Relaxed structures from a DFT study of these cases:
- Pd (Fm-3m)
- pseudomorphic Pd on bare TiN(100)

They can include metastable forms and reference structures, such as a clean host or a free molecule. Learned potentials proposed many of the starting structures, and made any amorphous part.

Whole layers (N8PdTi8), relaxed in r2SCAN+rVV10 with the first 4 atoms held:
17
Lattice="2.4854 -1.6569 0 1.6569 2.4854 0 0 0 36.8" pbc="T T F"
Ti 0 0 2
N 2.071 0.414 2
N 0 0 4.112
Ti 2.071 0.414 4.112
Ti 0 0 6.244
N 2.071 0.414 6.226
N 2.485 -1.657 8.341
Ti 2.071 0.415 8.346
Ti 2.485 -1.656 10.45
N 2.07 0.415 10.463
N 2.484 -1.656 12.561
Ti 2.07 0.415 12.573
Ti 2.484 -1.656 14.643
N 2.07 0.415 14.73
N 2.484 -1.656 16.75
Ti 2.069 0.416 16.808
Pd 2.48 -1.654 18.82

Whole layers (N8PdTi8), relaxed in r2SCAN+rVV10 with the first 4 atoms held:
17
Lattice="2.4854 -1.6569 0 1.6569 2.4854 0 0 0 36.8" pbc="T T F"
Ti 0 0 2
N 2.071 0.414 2
N 0 0 4.112
Ti 2.071 0.414 4.112
Ti 0 0 6.242
N 2.071 0.414 6.226
N 0 0 8.341
Ti 2.072 0.414 8.344
Ti 0.001 0 10.458
N 2.072 0.414 10.458
N 0.001 0 12.566
Ti 2.072 0.414 12.577
Ti 0.001 -0.001 14.691
N 2.072 0.414 14.72
N 0.001 -0.001 16.75
Ti 2.072 0.413 16.961
Pd 2.073 0.413 19.284

Whole layers (N8PdTi8), relaxed in r2SCAN+rVV10 with the first 4 atoms held:
17
Lattice="2.4854 -1.6569 0 1.6569 2.4854 0 0 0 36.8" pbc="T T F"
Ti 0 0 2
N 2.071 0.414 2
N 0 0 4.112
Ti 2.071 0.414 4.112
Ti 0 0 6.242
N 2.071 0.414 6.227
N 0 0 8.34
Ti 2.071 0.414 8.347
Ti 0 0 10.455
N 2.071 0.414 10.461
N 0 0 12.565
Ti 2.071 0.414 12.575
Ti 0 0 14.682
N 2.071 0.414 14.73
N 0 0 16.739
Ti 2.071 0.414 16.906
Pd 1.243 -0.828 19.069

Whole layers (N8PdTi8), relaxed in PBEsol with the first 4 atoms held:
17
Lattice="2.4854 -1.6569 0 1.6569 2.4854 0 0 0 36.8" pbc="T T F"
Ti 0 0 2
N 2.071 0.414 2
N 0 0 4.112
Ti 2.071 0.414 4.112
Ti 0 0 6.223
N 2.071 0.414 6.209
N 0 0 8.307
Ti 2.071 0.414 8.313
Ti 0 0 10.402
N 2.071 0.414 10.415
N 0 0 12.499
Ti 2.071 0.414 12.508
Ti 2.485 -1.657 14.565
N 2.071 0.414 14.647
N 0 0 16.663
Ti 2.071 0.414 16.699
Pd 2.485 -1.657 18.692

Whole layers (N8PdTi8), relaxed in rev-vdW-DF2 with the first 4 atoms held:
17
Lattice="2.4854 -1.6569 0 1.6569 2.4854 0 0 0 36.8" pbc="T T F"
Ti 0 0 2
N 2.071 0.414 2
N 0 0 4.112
Ti 2.071 0.414 4.112
Ti 0 0 6.247
N 2.071 0.414 6.23
N 0 0 8.347
Ti 2.071 0.414 8.354
Ti 0 0 10.46
N 2.071 0.414 10.475
N 0 0 12.575
Ti 2.071 0.414 12.589
Ti 0 0 14.661
N 2.071 0.414 14.747
N 0 0 16.777
Ti 2.071 0.415 16.826
Pd 2.484 -1.656 18.852

Whole layers (N8PdTi8), relaxed in RPBE with the first 4 atoms held:
17
Lattice="2.4854 -1.6569 0 1.6569 2.4854 0 0 0 36.8" pbc="T T F"
Ti 0 0 2
N 2.071 0.414 2
N 0 0 4.112
Ti 2.071 0.414 4.112
Ti 0 0 6.289
N 2.071 0.414 6.269
N 0 0 8.417
Ti 2.071 0.414 8.426
Ti 0 0 10.558
N 2.071 0.414 10.58
N 0 0 12.71
Ti 2.071 0.414 12.73
Ti 0 0 14.828
N 2.071 0.415 14.919
N 2.485 -1.657 16.987
Ti 2.071 0.415 17.033
Pd 2.484 -1.656 19.111

Whole layers (N8Pd2Ti8), relaxed in r2SCAN+rVV10 with the first 4 atoms held:
18
Lattice="2.4854 -1.6569 0 1.6569 2.4854 0 0 0 36.8" pbc="T T F"
Ti 0 0 2
N 2.071 0.414 2
N 0 0 4.112
Ti 2.071 0.414 4.112
Ti 2.484 -1.656 6.241
N 2.07 0.415 6.226
N 2.484 -1.656 8.342
Ti 2.069 0.415 8.344
N 2.068 0.416 10.457
Ti 4.139 0.83 10.462
Ti 2.068 0.416 12.572
N 4.139 0.83 12.569
N 2.067 0.416 14.722
Ti 4.138 0.83 14.694
N 4.137 0.831 16.74
Ti 2.068 0.416 16.96
Pd 2.011 0.432 19.277
Pd 4.079 0.847 20.965

Whole layers (N8Pd2Ti8), relaxed in r2SCAN+rVV10 with the first 4 atoms held:
18
Lattice="2.4854 -1.6569 0 1.6569 2.4854 0 0 0 36.8" pbc="T T F"
Ti 0 0 2
N 2.071 0.414 2
N 0 0 4.112
Ti 2.071 0.414 4.112
Ti 0 0 6.24
N 2.071 0.414 6.227
N 0 0 8.341
Ti 2.071 0.414 8.343
Ti 0 0 10.459
N 2.071 0.414 10.455
N 0.001 0 12.566
Ti 2.072 0.414 12.56
Ti 0.001 0 14.649
N 2.072 0.414 14.727
N 0.001 0 16.721
Ti 2.072 0.414 16.849
Pd 0 0 18.791
Pd 2.071 0.415 20.556

Whole layers (N8Pd2Ti8), relaxed in PBEsol with the first 4 atoms held:
18
Lattice="2.4854 -1.6569 0 1.6569 2.4854 0 0 0 36.8" pbc="T T F"
Ti 0 0 2
N 2.071 0.414 2
N 0 0 4.112
Ti 2.071 0.414 4.112
Ti 2.485 -1.656 6.22
N 2.071 0.415 6.209
N 2.484 -1.656 8.307
Ti 2.07 0.416 8.311
Ti 2.484 -1.655 10.41
N 2.07 0.416 10.408
N 2.484 -1.655 12.502
Ti 2.07 0.417 12.497
Ti 2.484 -1.654 14.571
N 2.069 0.417 14.645
N 2.483 -1.654 16.639
Ti 2.069 0.417 16.729
Pd 2.485 -1.656 18.673
Pd 2.071 0.415 20.41

Whole layers (N8Pd2Ti8), relaxed in rev-vdW-DF2 with the first 4 atoms held:
18
Lattice="2.4854 -1.6569 0 1.6569 2.4854 0 0 0 36.8" pbc="T T F"
Ti 0 0 2
N 2.071 0.414 2
N 0 0 4.112
Ti 2.071 0.414 4.112
Ti 2.485 -1.656 6.244
N 2.07 0.415 6.231
N 2.484 -1.655 8.348
Ti 2.07 0.416 8.351
Ti 2.483 -1.654 10.469
N 2.069 0.417 10.468
N 2.483 -1.653 12.579
Ti 2.068 0.418 12.578
Ti 2.482 -1.652 14.665
N 2.068 0.419 14.745
N 2.482 -1.652 16.753
Ti 2.068 0.419 16.856
Pd 2.482 -1.652 18.824
Pd 2.068 0.419 20.617

Whole layers (N8Pd2Ti8), relaxed in RPBE with the first 4 atoms held:
18
Lattice="2.4854 -1.6569 0 1.6569 2.4854 0 0 0 36.8" pbc="T T F"
Ti 0 0 2
N 2.071 0.414 2
N 0 0 4.112
Ti 2.071 0.414 4.112
Ti 0 0 6.288
N 2.071 0.414 6.269
N 0 0 8.42
Ti 2.071 0.414 8.422
Ti 0 0 10.568
N 2.071 0.414 10.574
N 0.001 -0.001 12.713
Ti 2.072 0.414 12.719
Ti 1.658 2.484 14.831
N 2.072 0.413 14.917
N 1.658 2.484 16.962
Ti 2.072 0.413 17.062
Pd 1.66 2.482 19.077
Pd 2.074 0.411 20.946

Whole layers (N8Pd3Ti8, net moment 0.5 μB), relaxed in r2SCAN+rVV10 with the first 4 atoms held:
19
Lattice="2.4854 -1.6569 0 1.6569 2.4854 0 0 0 36.8" pbc="T T F"
Ti 0 0 2
N 2.071 0.414 2
N 0 0 4.112
Ti 2.071 0.414 4.112
Ti 0 0 6.24
N 2.071 0.414 6.227
N 0 0 8.341
Ti 2.071 0.414 8.344
Ti 0 0 10.457
N 2.071 0.414 10.456
N 0 0 12.564
Ti 2.071 0.414 12.561
Ti 0 0 14.649
N 2.071 0.414 14.727
N 0.001 -0.001 16.724
Ti 2.072 0.414 16.837
Pd 1.658 2.484 18.8
Pd 2.072 0.413 20.58
Pd 1.658 2.484 22.229

Whole layers (N8Pd3Ti8, net moment 0.5 μB), relaxed in r2SCAN+rVV10 with the first 4 atoms held:
19
Lattice="2.4854 -1.6569 0 1.6569 2.4854 0 0 0 36.8" pbc="T T F"
Ti 0 0 2
N 2.071 0.414 2
N 0 0 4.112
Ti 2.071 0.414 4.112
Ti 2.485 -1.657 6.24
N 2.071 0.415 6.227
N 2.484 -1.656 8.341
Ti 2.07 0.415 8.345
Ti 2.484 -1.656 10.462
N 2.07 0.415 10.457
N 2.484 -1.656 12.569
Ti 2.069 0.415 12.571
Ti 2.483 -1.656 14.696
N 2.069 0.415 14.719
N 2.483 -1.656 16.745
Ti 2.069 0.416 16.962
Pd 2.06 0.419 19.298
Pd 4.13 0.834 20.986
Pd 2.057 0.42 22.666

Whole layers (N8Pd3Ti8), relaxed in PBEsol with the first 4 atoms held:
19
Lattice="2.4854 -1.6569 0 1.6569 2.4854 0 0 0 36.8" pbc="T T F"
Ti 0 0 2
N 2.071 0.414 2
N 0 0 4.112
Ti 2.071 0.414 4.112
Ti 0 0 6.22
N 2.071 0.414 6.209
N 0 0 8.306
Ti 2.071 0.414 8.312
Ti 0 0 10.408
N 2.071 0.414 10.409
N 0 0 12.501
Ti 2.071 0.414 12.497
Ti 0 0 14.571
N 2.071 0.414 14.645
N 0 0 16.64
Ti 2.071 0.415 16.718
Pd 2.485 -1.657 18.684
Pd 2.071 0.415 20.446
Pd 2.485 -1.657 22.06

Whole layers (N8Pd3Ti8), relaxed in rev-vdW-DF2 with the first 4 atoms held:
19
Lattice="2.4854 -1.6569 0 1.6569 2.4854 0 0 0 36.8" pbc="T T F"
Ti 0 0 2
N 2.071 0.414 2
N 0 0 4.112
Ti 2.071 0.414 4.112
Ti 0 0 6.245
N 2.071 0.414 6.231
N 0 0 8.348
Ti 2.071 0.414 8.353
Ti 2.485 -1.657 10.468
N 2.071 0.415 10.47
N 2.485 -1.657 12.58
Ti 2.071 0.415 12.58
Ti 2.485 -1.656 14.668
N 2.071 0.415 14.747
N 2.485 -1.656 16.757
Ti 2.071 0.415 16.849
Pd 2.485 -1.656 18.837
Pd 2.07 0.415 20.656
Pd 2.484 -1.656 22.342

Whole layers (N8Pd3Ti8), relaxed in RPBE with the first 4 atoms held:
19
Lattice="2.4854 -1.6569 0 1.6569 2.4854 0 0 0 36.8" pbc="T T F"
Ti 0 0 2
N 2.071 0.414 2
N 0 0 4.112
Ti 2.071 0.414 4.112
Ti 0 0 6.288
N 2.071 0.414 6.269
N 0 0 8.419
Ti 2.071 0.414 8.423
Ti 0 0 10.567
N 2.071 0.414 10.575
N 0 0 12.713
Ti 2.071 0.414 12.72
Ti 0 0 14.832
N 2.071 0.415 14.918
N 2.485 -1.656 16.965
Ti 2.071 0.415 17.055
Pd 2.485 -1.656 19.089
Pd 2.071 0.415 20.992
Pd 2.485 -1.656 22.767
